Relaxed structures from a DFT study of the reaction CO2* → CO* + O* on Al/Ni-terminated NiAl(110) precovered with 8.5 CO per nm²

They can include metastable forms and reference structures, such as a clean host or a free molecule. Learned potentials proposed many of the starting structures, and made any amorphous part.

A slab (Al32C8Ni32O8), relaxed in rev-vdW-DF2 with the first 32 atoms held:
80
Lattice="9.9787 0 0 -3.3262 9.408 0 0 0 22.5" pbc="T T F"
Ni 0 0 6
Al 2.495 0 6
Ni 4.989 0 6
Al 7.484 0 6
Al -0.832 2.352 6
Ni 1.663 2.352 6
Al 4.158 2.352 6
Ni 6.652 2.352 6
Ni -1.663 4.704 6
Al 0.832 4.704 6
Ni 3.326 4.704 6
Al 5.821 4.704 6
Al -2.495 7.056 6
Ni 0 7.056 6
Al 2.495 7.056 6
Ni 4.989 7.056 6
Al 0.832 1.176 8.037
Ni 3.326 1.176 8.037
Al 5.821 1.176 8.037
Ni 8.316 1.176 8.037
Ni 0 3.528 8.037
Al 2.495 3.528 8.037
Ni 4.989 3.528 8.037
Al 7.484 3.528 8.037
Al -0.832 5.88 8.037
Ni 1.663 5.88 8.037
Al 4.158 5.88 8.037
Ni 6.653 5.88 8.037
Ni -1.663 8.232 8.037
Al 0.832 8.232 8.037
Ni 3.326 8.232 8.037
Al 5.821 8.232 8.037
Ni 0 0 10.023
Ni 4.989 0 10.023
Ni -1.663 4.704 10.036
Ni 3.326 4.704 10.036
Al 2.494 0.001 10.086
Al 7.484 0.001 10.086
Ni 1.657 2.349 10.083
Ni 6.646 2.348 10.084
Al 4.153 2.351 10.083
Al 9.142 2.351 10.083
Al 0.831 4.705 10.08
Al 5.821 4.705 10.08
Al -2.49 7.058 10.083
Ni 0.006 7.061 10.083
Al 2.499 7.058 10.083
Ni 4.995 7.061 10.083
Al 0.798 1.144 12.06
Al 5.788 1.143 12.061
Al 2.505 3.558 12.055
Al 7.495 3.558 12.055
Al -0.845 5.853 12.055
Al 4.145 5.852 12.055
Al 0.862 8.267 12.061
Al 5.851 8.266 12.06
Ni 3.273 1.208 12.221
Ni 8.263 1.207 12.22
Ni 0.025 3.504 12.21
Ni 5.015 3.503 12.21
Ni 1.635 5.908 12.21
Ni 6.624 5.907 12.21
Ni -1.614 8.204 12.22
Ni 3.376 8.204 12.22
C 3.077 1.341 13.976
C 8.069 1.338 13.976
C 0.145 3.415 13.975
C 5.136 3.413 13.975
C 1.514 6 13.975
C 6.504 5.999 13.975
C -1.42 8.076 13.976
C 3.572 8.074 13.976
O 2.943 1.429 15.12
O 7.936 1.424 15.12
O 0.223 3.354 15.125
O 5.215 3.351 15.125
O 1.436 6.064 15.125
O 6.426 6.062 15.125
O -1.287 7.992 15.12
O 3.705 7.989 15.12
